Relaxed structures from a DFT study of In on Si's site next to a vacancy of Si in Si (Fd-3m)

They can include metastable forms and reference structures, such as a clean host or a free molecule. Learned potentials proposed many of the starting structures, and made any amorphous part.

A periodic cell (InSi214, net moment 1 μB), relaxed in HSE06:
215
Lattice="16.3327 0 0 0 0 16.3327 0 -16.3327 0" pbc="T T T"
Si 0.657 -15.731 0.604
Si 3.324 -2.066 0.604
Si 6.098 -15.668 0.663
Si 11.566 -15.654 0.679
Si 3.386 -12.956 0.663
Si 8.835 -12.938 0.675
Si 14.291 -12.933 0.677
Si 0.678 -10.213 0.679
Si 6.117 -10.22 0.675
Si 11.564 -10.212 0.681
Si 3.4 -7.489 0.679
Si 8.842 -7.491 0.681
Si 14.282 -7.505 0.699
Si 0.666 -4.792 0.695
Si 6.121 -4.764 0.677
Si 11.55 -4.773 0.699
Si 14.262 -2.056 0.694
Si 8.842 -2.044 0.679
Si 4.755 -14.3 2.031
Si 10.201 -14.294 2.039
Si 15.647 -14.333 2.001
Si 2.038 -11.584 2.029
Si 7.482 -11.573 2.039
Si 12.929 -11.572 2.044
Si 4.761 -8.854 2.039
Si 10.207 -8.848 2.046
Si 7.483 -6.125 2.044
Si 12.925 -6.13 2.05
Si 4.722 -3.407 2.001
Si 15.643 -3.412 2.045
Si 2.023 -0.699 2.015
Si 7.47 -0.685 2.029
Si 15.652 -8.859 2.051
Si 2.045 -6.137 2.053
Si 10.196 -3.403 2.051
Si 12.918 -0.677 2.053
Si 3.39 -15.665 3.38
Si 8.837 -15.658 3.395
Si 14.289 -15.655 3.401
Si 0.673 -12.953 3.378
Si 6.118 -12.936 3.394
Si 11.565 -12.933 3.401
Si 3.397 -10.218 3.395
Si 8.844 -10.211 3.403
Si 14.288 -10.213 3.412
Si 0.676 -7.493 3.409
Si 6.122 -7.49 3.401
Si 11.567 -7.488 3.414
Si 3.4 -4.765 3.401
Si 8.842 -4.767 3.412
Si 14.286 -4.769 3.41
Si 0.674 -2.048 3.398
Si 6.101 -2.049 3.378
Si 11.562 -2.046 3.409
Si 2.039 -14.298 4.748
Si 4.756 -0.683 4.748
Si 7.484 -14.291 4.758
Si 12.931 -14.289 4.764
Si 4.763 -11.571 4.758
Si 10.209 -11.568 4.765
Si 15.655 -11.577 4.759
Si 2.043 -8.852 4.762
Si 7.487 -8.846 4.766
Si 12.934 -8.844 4.776
Si 4.766 -6.124 4.764
Si 10.211 -6.121 4.776
Si 15.652 -6.126 4.77
Si 2.04 -3.403 4.761
Si 7.477 -3.4 4.759
Si 12.929 -3.403 4.77
Si 10.202 -0.679 4.762
Si 15.652 -0.682 4.761
Si 0.681 -15.651 6.118
Si 6.122 -15.656 6.112
Si 11.567 -15.652 6.124
Si 3.399 -12.933 6.113
Si 8.846 -12.931 6.123
Si 14.29 -12.925 6.126
Si 0.678 -10.199 6.129
Si 6.124 -10.209 6.123
Si 11.569 -10.206 6.13
Si 3.402 -7.488 6.124
Si 8.849 -7.485 6.13
Si 14.294 -7.478 6.14
Si 0.681 -4.762 6.127
Si 6.13 -4.765 6.126
Si 11.576 -4.761 6.14
Si 3.404 -2.041 6.118
Si 8.855 -2.044 6.129
Si 14.293 -2.041 6.127
Si 4.766 -14.289 7.475
Si 10.211 -14.287 7.487
Si 15.657 -14.284 7.479
Si 2.045 -11.564 7.476
Si 7.489 -11.566 7.486
Si 12.936 -11.559 7.493
Si 4.768 -8.844 7.487
Si 10.214 -8.84 7.494
Si 15.659 -8.823 7.51
Si 2.043 -6.122 7.487
Si 7.496 -6.119 7.493
Si 12.943 -6.112 7.508
Si 4.771 -3.398 7.479
Si 10.231 -3.395 7.51
Si 15.659 -3.396 7.49
Si 2.047 -0.675 7.478
Si 7.491 -0.677 7.476
Si 12.933 -0.679 7.487
Si 8.85 -15.651 8.844
Si 3.408 -15.647 8.838
Si 14.287 -15.64 8.835
Si 0.681 -12.918 8.837
Si 6.126 -12.929 8.842
Si 11.572 -12.923 8.85
Si 3.403 -10.205 8.844
Si 8.851 -10.204 8.849
Si 6.132 -7.483 8.85
Si 3.415 -4.767 8.835
Si 0.69 -2.032 8.843
Si 6.137 -2.041 8.837
Si 14.295 -10.192 8.859
Si 11.578 -7.477 8.857
Si 0.685 -7.444 8.887
Si 8.862 -4.76 8.859
Si 14.31 -4.745 8.873
Si 11.611 -2.037 8.887
Si 2.051 -14.272 10.189
Si 7.49 -14.286 10.207
Si 12.932 -14.288 10.209
Si 4.769 -11.564 10.207
Si 10.216 -11.557 10.214
Si 15.654 -11.564 10.209
Si 2.042 -8.843 10.211
Si 7.498 -8.839 10.214
Si 12.946 -8.82 10.225
Si 4.767 -6.122 10.209
Si 10.234 -6.108 10.225
Si 2.07 -3.388 10.193
Si 7.491 -3.4 10.209
Si 4.783 -0.671 10.189
Si 10.211 -0.68 10.211
Si 15.667 -0.651 10.193
Si 15.676 -6.046 10.284
Si 13.009 -3.378 10.284
Si 0.696 -15.636 11.542
Si 3.419 -2.026 11.542
Si 6.127 -15.65 11.565
Si 11.566 -15.647 11.565
Si 3.405 -12.928 11.565
Si 8.851 -12.923 11.568
Si 14.293 -12.928 11.57
Si 0.681 -10.204 11.573
Si 6.132 -10.204 11.568
Si 11.58 -10.192 11.574
Si 3.407 -7.489 11.565
Si 8.863 -7.475 11.574
Si 14.308 -7.45 11.594
Si 6.127 -4.761 11.57
Si 0.737 -4.662 11.642
Si 11.605 -4.747 11.594
Si 8.851 -2.041 11.573
Si 14.393 -1.985 11.642
Si 4.727 -14.327 12.924
Si 10.205 -14.289 12.933
Si 15.655 -14.299 12.919
Si 2.04 -11.572 12.928
Si 7.481 -11.574 12.932
Si 12.933 -11.565 12.931
Si 4.766 -8.849 12.933
Si 10.23 -8.825 12.94
Si 15.657 -8.839 12.936
Si 2.05 -6.125 12.937
Si 7.49 -6.122 12.931
Si 4.756 -3.399 12.919
Si 10.215 -3.398 12.936
Si 1.949 -0.773 12.874
Si 7.483 -0.682 12.928
Si 12.93 -0.672 12.937
Si 13.005 -6.049 12.972
In 0 -2.722 13.61
Si 3.327 -15.727 14.249
Si 8.843 -15.655 14.29
Si 14.283 -15.652 14.283
Si 6.103 -12.951 14.281
Si 0.676 -12.937 14.285
Si 11.567 -12.927 14.288
Si 3.4 -10.212 14.29
Si 8.852 -10.203 14.288
Si 14.293 -10.205 14.293
Si 0.677 -7.478 14.301
Si 6.127 -7.488 14.288
Si 11.605 -7.449 14.297
Si 3.403 -4.772 14.284
Si 8.85 -4.762 14.293
Si 14.384 -4.67 14.346
Si 6.117 -2.046 14.285
Si 11.577 -2.045 14.301
Si 2.025 -14.327 15.627
Si 7.47 -14.302 15.647
Si 4.753 -11.585 15.647
Si 15.652 -11.573 15.648
Si 1.94 -3.459 15.579
Si 7.482 -3.403 15.648
Si 15.595 -0.782 15.579
Si 4.728 -0.697 15.627
Si 12.925 -14.288 15.655
Si 10.201 -11.573 15.653
Si 7.482 -8.854 15.653
Si 2.039 -8.849 15.651
Si 12.928 -8.849 15.656
Si 4.767 -6.13 15.655
Si 10.206 -6.127 15.656
Si 15.636 -6.141 15.679
Si 12.914 -3.418 15.679
Si 10.206 -0.683 15.651

A periodic cell (InSi214, charge +1), relaxed in HSE06:
215
Lattice="16.3327 0 0 0 0 16.3327 0 -16.3327 0" pbc="T T T"
Si 0.676 -15.657 0.678
Si 6.102 -15.658 0.658
Si 11.565 -15.656 0.686
Si 3.391 -12.942 0.66
Si 8.837 -12.934 0.675
Si 14.291 -12.931 0.681
Si 0.675 -10.231 0.658
Si 6.119 -10.213 0.675
Si 11.565 -10.209 0.68
Si 3.398 -7.496 0.675
Si 8.845 -7.488 0.68
Si 14.289 -7.485 0.686
Si 0.677 -4.768 0.686
Si 6.124 -4.768 0.68
Si 11.569 -4.764 0.688
Si 3.402 -2.042 0.681
Si 8.848 -2.044 0.686
Si 14.288 -2.045 0.688
Si 4.755 -14.294 2.028
Si 10.202 -14.289 2.041
Si 15.651 -14.293 2.04
Si 2.039 -11.577 2.028
Si 7.483 -11.569 2.038
Si 12.93 -11.566 2.043
Si 15.655 -8.853 2.035
Si 4.763 -8.85 2.038
Si 10.208 -8.845 2.043
Si 2.044 -6.131 2.041
Si 7.488 -6.125 2.043
Si 4.767 -3.403 2.043
Si 15.653 -3.403 2.047
Si 2.04 -0.681 2.04
Si 7.48 -0.678 2.035
Si 12.93 -0.68 2.047
Si 12.934 -6.12 2.052
Si 10.213 -3.398 2.052
Si 3.403 -15.653 3.397
Si 8.853 -15.655 3.409
Si 14.293 -15.651 3.404
Si 0.68 -12.93 3.397
Si 6.12 -12.934 3.393
Si 11.566 -12.93 3.401
Si 3.398 -10.213 3.393
Si 8.845 -10.208 3.401
Si 14.289 -10.202 3.404
Si 0.678 -7.48 3.409
Si 6.125 -7.488 3.401
Si 11.569 -7.483 3.406
Si 3.403 -4.767 3.401
Si 8.85 -4.763 3.406
Si 14.294 -4.755 3.416
Si 0.681 -2.04 3.404
Si 6.131 -2.044 3.404
Si 11.577 -2.039 3.416
Si 2.045 -14.288 4.756
Si 7.485 -14.289 4.758
Si 12.931 -14.291 4.763
Si 4.764 -11.569 4.756
Si 10.209 -11.565 4.764
Si 15.656 -11.565 4.759
Si 2.044 -8.848 4.758
Si 7.488 -8.845 4.764
Si 12.934 -8.837 4.769
Si 4.767 -6.124 4.764
Si 10.213 -6.119 4.769
Si 15.658 -6.102 4.786
Si 2.042 -3.402 4.764
Si 7.496 -3.398 4.769
Si 12.942 -3.391 4.784
Si 4.768 -0.677 4.759
Si 10.23 -0.675 4.786
Si 15.657 -0.676 4.766
Si 6.13 -15.656 6.121
Si 0.686 -15.646 6.12
Si 3.403 -12.93 6.119
Si 8.846 -12.93 6.121
Si 14.281 -12.919 6.114
Si 0.677 -10.203 6.121
Si 6.124 -10.209 6.121
Si 11.569 -10.2 6.125
Si 3.403 -7.487 6.121
Si 8.85 -7.483 6.125
Si 14.294 -7.472 6.133
Si 6.133 -4.764 6.125
Si 11.576 -4.757 6.132
Si 3.413 -2.052 6.114
Si 8.861 -2.039 6.133
Si 14.308 -2.025 6.149
Si 11.606 -15.645 6.162
Si 0.688 -4.727 6.162
Si 4.774 -14.281 7.475
Si 10.208 -14.291 7.487
Si 15.663 -14.272 7.473
Si 2.052 -11.558 7.475
Si 7.487 -11.566 7.485
Si 12.93 -11.563 7.486
Si 4.767 -8.846 7.485
Si 10.213 -8.837 7.49
Si 15.653 -8.842 7.486
Si 2.042 -6.125 7.487
Si 7.496 -6.12 7.49
Si 12.942 -6.104 7.498
Si 4.769 -3.403 7.486
Si 10.229 -3.391 7.498
Si 2.061 -0.67 7.473
Si 7.491 -0.68 7.486
Si 15.67 -3.332 7.557
Si 13.001 -0.663 7.557
Si 3.416 -15.663 8.828
Si 8.848 -15.651 8.849
Si 0.67 -12.917 8.828
Si 6.125 -12.931 8.846
Si 11.558 -12.919 8.837
Si 3.402 -10.208 8.846
Si 8.848 -10.202 8.845
Si 14.288 -10.2 8.844
Si 0.681 -7.484 8.849
Si 6.131 -7.485 8.845
Si 11.577 -7.472 8.85
Si 3.413 -4.774 8.837
Si 6.132 -2.044 8.844
Si 14.364 -15.59 8.92
Si 8.861 -4.756 8.85
Si 14.308 -4.74 8.864
Si 0.742 -1.968 8.92
Si 11.593 -2.025 8.864
Si 1.968 -14.365 10.146
Si 7.484 -14.293 10.207
Si 12.917 -14.272 10.219
Si 4.727 -11.606 10.201
Si 10.203 -11.565 10.212
Si 15.646 -11.564 10.202
Si 7.48 -8.853 10.21
Si 2.04 -8.848 10.207
Si 12.93 -8.842 10.208
Si 4.768 -6.13 10.212
Si 10.23 -6.102 10.214
Si 15.656 -6.123 10.212
Si 2.061 -3.416 10.219
Si 7.491 -3.403 10.208
Si 13.001 -3.332 10.226
Si 4.769 -0.686 10.202
Si 10.21 -0.676 10.212
In 0 0 10.888
Si 6.122 -15.657 11.565
Si 11.564 -15.646 11.575
Si 3.332 -13.001 11.551
Si 8.841 -12.93 11.568
Si 14.272 -12.917 11.558
Si 0.676 -10.21 11.565
Si 6.102 -10.23 11.563
Si 11.565 -10.203 11.565
Si 3.403 -7.491 11.568
Si 8.853 -7.48 11.567
Si 14.293 -7.484 11.57
Si 0.686 -4.769 11.575
Si 6.13 -4.768 11.565
Si 11.606 -4.727 11.576
Si 3.416 -2.061 11.558
Si 8.848 -2.04 11.57
Si 14.364 -1.968 11.631
Si 15.59 -14.365 12.856
Si 4.74 -14.308 12.913
Si 10.2 -14.288 12.933
Si 2.025 -11.593 12.913
Si 7.472 -11.577 12.927
Si 12.919 -11.558 12.94
Si 4.755 -8.861 12.927
Si 10.202 -8.848 12.932
Si 15.651 -8.848 12.928
Si 2.044 -6.132 12.933
Si 7.485 -6.131 12.932
Si 12.931 -6.125 12.931
Si 4.774 -3.413 12.94
Si 10.208 -3.402 12.931
Si 15.663 -3.416 12.949
Si 1.968 -0.742 12.857
Si 7.484 -0.681 12.928
Si 12.917 -0.67 12.949
Si 3.332 -15.67 14.22
Si 0.663 -13.001 14.22
Si 8.841 -15.653 14.291
Si 14.272 -15.663 14.304
Si 6.104 -12.942 14.279
Si 11.563 -12.93 14.291
Si 3.391 -10.229 14.279
Si 8.837 -10.213 14.287
Si 14.291 -10.208 14.29
Si 0.68 -7.491 14.291
Si 6.12 -7.496 14.287
Si 11.566 -7.487 14.292
Si 3.403 -4.769 14.291
Si 8.846 -4.767 14.292
Si 14.281 -4.774 14.302
Si 0.67 -2.061 14.304
Si 11.558 -2.052 14.302
Si 6.125 -2.042 14.29
Si 2.025 -14.308 15.628
Si 7.472 -14.294 15.644
Si 4.757 -11.576 15.645
Si 15.645 -11.606 15.615
Si 2.039 -8.861 15.644
Si 4.727 -0.688 15.615
Si 12.919 -14.281 15.663
Si 10.2 -11.569 15.652
Si 7.483 -8.85 15.652
Si 12.93 -8.846 15.655
Si 4.764 -6.133 15.652
Si 10.208 -6.124 15.656
Si 15.656 -6.13 15.656
Si 2.052 -3.413 15.663
Si 7.487 -3.403 15.655
Si 12.93 -3.403 15.658
Si 10.203 -0.677 15.656
Si 15.646 -0.686 15.657

A periodic cell (InSi214, charge -2, net moment 1 μB), relaxed in HSE06:
215
Lattice="16.3327 0 0 0 0 16.3327 0 -16.3327 0" pbc="T T T"
Si 0.727 -15.747 0.55
Si 14.417 -2.09 0.554
Si 6.119 -15.658 0.673
Si 11.624 -15.684 0.657
Si 14.315 -12.973 0.656
Si 3.419 -12.914 0.675
Si 8.867 -12.946 0.674
Si 0.681 -10.212 0.677
Si 6.134 -10.207 0.682
Si 11.579 -10.227 0.676
Si 3.4 -7.482 0.685
Si 8.839 -7.498 0.683
Si 14.29 -7.487 0.682
Si 0.681 -4.776 0.716
Si 6.119 -4.76 0.684
Si 11.545 -4.787 0.682
Si 3.395 -2.052 0.691
Si 8.853 -2.043 0.677
Si 13.022 -0.75 1.95
Si 15.701 -14.376 1.952
Si 4.764 -14.292 2.039
Si 10.244 -14.317 2.017
Si 2.046 -11.572 2.039
Si 7.499 -11.58 2.034
Si 12.951 -11.6 2.021
Si 10.213 -8.861 2.036
Si 15.652 -8.852 2.041
Si 4.766 -8.847 2.041
Si 7.482 -6.126 2.042
Si 12.924 -6.131 2.047
Si 4.768 -3.396 2.048
Si 10.208 -3.409 2.044
Si 2.052 -0.67 2.033
Si 7.488 -0.682 2.036
Si 2.036 -6.141 2.058
Si 15.617 -3.436 2.052
Si 14.314 -15.684 3.347
Si 3.409 -15.659 3.407
Si 8.867 -15.66 3.388
Si 0.68 -12.973 3.358
Si 6.133 -12.936 3.397
Si 11.582 -12.945 3.389
Si 3.402 -10.207 3.405
Si 8.85 -10.216 3.401
Si 14.296 -10.227 3.392
Si 0.678 -7.498 3.416
Si 6.121 -7.483 3.408
Si 11.569 -7.498 3.402
Si 3.4 -4.762 3.403
Si 8.843 -4.763 3.408
Si 14.29 -4.786 3.426
Si 0.675 -2.052 3.375
Si 6.131 -2.041 3.409
Si 11.61 -2.042 3.361
Si 12.955 -14.317 4.727
Si 15.665 -11.594 4.74
Si 10.231 -0.696 4.741
Si 15.66 -0.69 4.747
Si 2.045 -14.295 4.757
Si 7.5 -14.299 4.753
Si 4.77 -11.571 4.759
Si 10.218 -11.58 4.754
Si 12.935 -8.861 4.759
Si 2.043 -8.848 4.773
Si 7.487 -8.849 4.762
Si 4.758 -6.118 4.771
Si 10.208 -6.13 4.764
Si 15.649 -6.14 4.781
Si 2.034 -3.397 4.757
Si 7.484 -3.403 4.773
Si 12.928 -3.409 4.763
Si 4.77 -0.68 4.77
Si 0.681 -15.658 6.118
Si 6.135 -15.652 6.122
Si 11.584 -15.66 6.105
Si 3.403 -12.928 6.121
Si 8.853 -12.934 6.119
Si 14.297 -12.946 6.105
Si 0.677 -10.212 6.117
Si 6.124 -10.206 6.126
Si 11.571 -10.216 6.121
Si 3.395 -7.475 6.137
Si 8.843 -7.485 6.128
Si 14.288 -7.498 6.133
Si 0.678 -4.76 6.128
Si 6.114 -4.756 6.139
Si 11.564 -4.763 6.129
Si 3.398 -2.04 6.127
Si 8.852 -2.038 6.12
Si 14.294 -2.043 6.119
Si 4.769 -14.291 7.481
Si 10.219 -14.299 7.471
Si 15.655 -14.295 7.482
Si 2.045 -11.556 7.478
Si 7.489 -11.569 7.482
Si 12.938 -11.58 7.473
Si 4.762 -8.839 7.489
Si 10.209 -8.849 7.484
Si 15.655 -8.842 7.493
Si 2.036 -6.108 7.505
Si 7.48 -6.121 7.491
Si 12.929 -6.126 7.489
Si 4.749 -3.395 7.505
Si 10.198 -3.403 7.488
Si 15.652 -3.397 7.492
Si 2.038 -0.679 7.491
Si 7.481 -0.683 7.49
Si 12.935 -0.682 7.483
Si 8.849 -15.652 8.837
Si 3.405 -15.645 8.847
Si 0.683 -12.914 8.829
Si 6.125 -12.925 8.846
Si 11.574 -12.936 8.839
Si 8.846 -10.206 8.848
Si 14.29 -10.207 8.837
Si 11.562 -2.041 8.84
Si 14.298 -15.658 8.853
Si 3.398 -10.193 8.851
Si 0.668 -7.461 8.87
Si 6.115 -7.474 8.856
Si 11.563 -7.483 8.851
Si 8.832 -4.756 8.857
Si 14.288 -4.76 8.853
Si 3.378 -4.737 8.883
Si 0.673 -2.032 8.863
Si 6.102 -2.026 8.869
Si 2.043 -14.268 10.184
Si 7.49 -14.291 10.202
Si 12.932 -14.293 10.207
Si 4.764 -11.557 10.208
Si 10.212 -11.571 10.202
Si 15.654 -11.557 10.194
Si 2.037 -8.827 10.218
Si 7.482 -8.839 10.209
Si 12.931 -8.847 10.205
Si 4.751 -6.109 10.221
Si 10.2 -6.119 10.213
Si 7.466 -3.395 10.222
Si 12.924 -3.396 10.203
Si 4.722 -0.68 10.249
Si 10.201 -0.68 10.201
Si 15.657 -0.67 10.235
Si 15.652 -6.082 10.252
Si 2.019 -3.371 10.263
Si 11.564 -15.659 11.562
Si 0.716 -15.619 11.559
Si 6.125 -15.645 11.567
Si 3.408 -12.923 11.563
Si 8.851 -12.928 11.568
Si 14.296 -12.914 11.553
Si 0.68 -10.202 11.569
Si 6.12 -10.193 11.574
Si 11.567 -10.207 11.569
Si 3.382 -7.454 11.589
Si 8.834 -7.475 11.576
Si 14.286 -7.482 11.571
Si 11.568 -4.762 11.571
Si 6.089 -4.737 11.593
Si 14.28 -2.052 11.577
Si 8.845 -2.04 11.574
Si 0.631 -4.678 11.658
Si 3.311 -1.972 11.66
Si 4.787 -14.268 12.928
Si 10.214 -14.295 12.926
Si 15.651 -14.279 12.894
Si 2.043 -11.568 12.929
Si 7.494 -11.556 12.927
Si 12.933 -11.572 12.925
Si 4.753 -8.827 12.934
Si 10.199 -8.848 12.928
Si 15.652 -8.842 12.933
Si 7.466 -6.108 12.936
Si 12.914 -6.141 12.935
Si 10.214 -3.397 12.937
Si 7.48 -0.679 12.933
Si 12.938 -0.67 12.919
Si 2.017 -6.082 12.954
Si 4.709 -3.371 12.953
Si 15.605 -3.308 13.06
Si 1.915 -0.632 13.056
Si 14.421 -15.747 14.244
Si 8.854 -15.658 14.291
Si 3.413 -15.619 14.256
Si 11.613 -12.973 14.291
Si 0.689 -12.942 14.282
Si 6.142 -12.914 14.288
Si 3.402 -10.202 14.291
Si 8.855 -10.212 14.294
Si 14.294 -10.212 14.29
Si 0.671 -7.474 14.3
Si 6.101 -7.461 14.303
Si 11.556 -7.498 14.293
Si 8.843 -4.76 14.294
Si 14.255 -4.776 14.29
Si 3.313 -4.678 14.34
Si 11.596 -2.052 14.296
Si 6.109 -2.032 14.298
In 0 -1.361 14.971
Si 13.02 -14.376 15.603
Si 7.49 -14.295 15.649
Si 4.777 -11.557 15.65
Si 10.231 -11.594 15.639
Si 15.662 -11.58 15.643
Si 7.478 -8.842 15.649
Si 4.737 -0.67 15.647
Si 10.224 -0.69 15.644
Si 2.078 -14.279 15.653
Si 12.93 -8.852 15.652
Si 2.039 -8.842 15.653
Si 4.72 -6.082 15.652
Si 10.19 -6.14 15.655
Si 15.644 -6.112 15.661
Si 7.479 -3.397 15.652
Si 12.92 -3.436 15.687
Si 1.911 -3.308 15.699

A periodic cell (InSi214, charge -1, net moment 2 μB), relaxed in HSE06:
215
Lattice="16.3327 0 0 0 0 16.3327 0 -16.3327 0" pbc="T T T"
Si 0.681 -15.655 0.676
Si 6.134 -15.651 0.681
Si 11.581 -15.657 0.663
Si 3.403 -12.927 0.681
Si 8.852 -12.932 0.676
Si 14.296 -12.942 0.663
Si 0.678 -10.214 0.675
Si 6.124 -10.206 0.683
Si 11.571 -10.213 0.676
Si 3.397 -7.478 0.693
Si 8.845 -7.485 0.683
Si 14.289 -7.495 0.681
Si 0.679 -4.762 0.685
Si 6.117 -4.758 0.693
Si 11.566 -4.764 0.681
Si 3.401 -2.04 0.685
Si 8.853 -2.039 0.675
Si 14.294 -2.043 0.676
Si 4.767 -14.291 2.041
Si 10.215 -14.297 2.029
Si 15.653 -14.293 2.037
Si 2.043 -11.56 2.04
Si 7.488 -11.57 2.039
Si 12.936 -11.577 2.029
Si 4.762 -8.842 2.046
Si 10.208 -8.849 2.039
Si 15.655 -8.841 2.047
Si 7.481 -6.123 2.047
Si 12.93 -6.128 2.041
Si 10.199 -3.404 2.041
Si 15.651 -3.4 2.046
Si 2.038 -0.68 2.046
Si 7.48 -0.683 2.047
Si 12.932 -0.682 2.037
Si 2.036 -6.113 2.059
Si 4.752 -3.398 2.059
Si 8.846 -15.651 3.394
Si 14.293 -15.654 3.402
Si 3.402 -15.648 3.404
Si 0.68 -12.921 3.393
Si 6.123 -12.925 3.404
Si 11.571 -12.932 3.394
Si 3.397 -10.195 3.41
Si 8.845 -10.206 3.403
Si 14.289 -10.207 3.394
Si 0.669 -7.462 3.426
Si 6.116 -7.477 3.411
Si 11.564 -7.485 3.404
Si 8.834 -4.758 3.41
Si 14.287 -4.763 3.404
Si 3.383 -4.744 3.433
Si 0.673 -2.034 3.413
Si 6.101 -2.031 3.426
Si 11.56 -2.041 3.393
Si 2.043 -14.277 4.75
Si 7.486 -14.291 4.76
Si 12.929 -14.29 4.76
Si 4.761 -11.56 4.766
Si 10.209 -11.57 4.758
Si 15.653 -11.56 4.754
Si 2.036 -8.829 4.776
Si 7.481 -8.842 4.765
Si 12.93 -8.848 4.76
Si 4.752 -6.113 4.775
Si 10.199 -6.122 4.766
Si 15.649 -6.083 4.805
Si 2.018 -3.379 4.806
Si 7.468 -3.398 4.776
Si 12.916 -3.404 4.75
Si 4.722 -0.678 4.805
Si 10.198 -0.681 4.755
Si 15.647 -0.675 4.777
Si 11.556 -15.651 6.111
Si 0.687 -15.627 6.116
Si 6.123 -15.648 6.126
Si 3.404 -12.926 6.124
Si 8.846 -12.927 6.124
Si 14.29 -12.917 6.111
Si 0.679 -10.204 6.127
Si 6.117 -10.195 6.131
Si 11.566 -10.207 6.124
Si 3.383 -7.456 6.145
Si 8.834 -7.478 6.131
Si 14.287 -7.484 6.126
Si 11.565 -4.765 6.124
Si 6.095 -4.744 6.145
Si 8.842 -2.04 6.127
Si 14.266 -2.048 6.116
Si 0.637 -4.681 6.207
Si 3.32 -1.998 6.207
Si 4.777 -14.277 7.485
Si 10.21 -14.292 7.482
Si 15.646 -14.283 7.461
Si 2.04 -11.569 7.487
Si 7.487 -11.56 7.484
Si 12.931 -11.571 7.482
Si 4.752 -8.829 7.491
Si 10.199 -8.848 7.484
Si 15.651 -8.843 7.489
Si 2.018 -6.083 7.509
Si 7.468 -6.113 7.491
Si 12.916 -6.138 7.485
Si 4.721 -3.379 7.509
Si 10.208 -3.401 7.487
Si 7.481 -0.68 7.489
Si 12.921 -0.674 7.461
Si 15.597 -3.3 7.589
Si 1.939 -0.626 7.589
Si 14.394 -15.756 8.792
Si 8.851 -15.655 8.846
Si 3.411 -15.627 8.84
Si 11.61 -12.972 8.844
Si 0.686 -12.943 8.842
Si 6.134 -12.921 8.848
Si 3.401 -10.204 8.848
Si 8.853 -10.214 8.85
Si 14.294 -10.212 8.846
Si 11.56 -7.496 8.848
Si 8.842 -4.762 8.848
Si 14.266 -4.773 8.84
Si 11.582 -2.047 8.842
Si 0.673 -7.475 8.854
Si 6.101 -7.462 8.858
Si 3.32 -4.681 8.89
Si 6.114 -2.034 8.854
In 0.001 -1.363 9.526
Si 13.013 -14.374 10.165
Si 2.067 -14.283 10.214
Si 7.49 -14.293 10.207
Si 4.773 -11.56 10.207
Si 10.232 -11.593 10.197
Si 15.66 -11.579 10.2
Si 12.932 -8.851 10.207
Si 2.038 -8.843 10.209
Si 7.48 -8.841 10.205
Si 4.722 -6.083 10.211
Si 10.198 -6.134 10.207
Si 15.647 -6.112 10.213
Si 7.481 -3.4 10.209
Si 12.922 -3.428 10.214
Si 4.751 -0.675 10.213
Si 10.218 -0.688 10.2
Si 1.939 -3.3 10.263
Si 0.735 -15.756 11.466
Si 11.611 -15.676 11.546
Si 14.314 -12.972 11.546
Si 14.394 -2.096 11.466
Si 6.125 -15.654 11.567
Si 3.416 -12.917 11.57
Si 8.865 -12.942 11.564
Si 0.681 -10.212 11.566
Si 6.134 -10.207 11.571
Si 11.581 -10.226 11.564
Si 3.402 -7.484 11.573
Si 8.846 -7.495 11.571
Si 14.292 -7.486 11.568
Si 0.687 -4.773 11.594
Si 6.123 -4.763 11.573
Si 11.556 -4.777 11.57
Si 3.411 -2.048 11.594
Si 8.851 -2.043 11.566
Si 15.695 -14.374 12.847
Si 13.013 -0.724 12.847
Si 4.768 -14.29 12.931
Si 10.238 -14.311 12.91
Si 2.045 -11.571 12.929
Si 7.499 -11.577 12.924
Si 12.95 -11.599 12.91
Si 10.215 -8.86 12.924
Si 15.653 -8.851 12.928
Si 4.767 -8.848 12.93
Si 2.043 -6.138 12.944
Si 7.486 -6.128 12.93
Si 12.929 -6.129 12.931
Si 4.777 -3.404 12.944
Si 10.21 -3.407 12.929
Si 15.646 -3.428 12.938
Si 2.067 -0.674 12.939
Si 7.49 -0.682 12.928
Si 14.314 -15.675 14.249
Si 0.683 -12.972 14.25
Si 11.61 -2.045 14.25
Si 3.416 -15.651 14.304
Si 8.865 -15.657 14.279
Si 6.134 -12.932 14.289
Si 11.581 -12.942 14.28
Si 3.403 -10.207 14.294
Si 8.852 -10.213 14.289
Si 14.296 -10.226 14.279
Si 0.68 -7.496 14.3
Si 6.123 -7.485 14.296
Si 11.571 -7.495 14.289
Si 3.403 -4.765 14.295
Si 8.846 -4.764 14.294
Si 14.29 -4.777 14.304
Si 0.686 -2.047 14.278
Si 6.134 -2.041 14.3
Si 7.499 -14.297 15.645
Si 12.95 -14.311 15.622
Si 10.217 -11.578 15.643
Si 15.663 -11.593 15.628
Si 12.936 -8.86 15.645
Si 10.232 -0.692 15.628
Si 15.66 -0.688 15.642
Si 2.045 -14.292 15.65
Si 4.769 -11.57 15.651
Si 2.043 -8.848 15.661
Si 7.488 -8.849 15.652
Si 4.761 -6.122 15.661
Si 10.209 -6.13 15.651
Si 15.653 -6.134 15.662
Si 2.04 -3.401 15.652
Si 7.487 -3.404 15.661
Si 12.931 -3.407 15.65
Si 4.773 -0.681 15.662
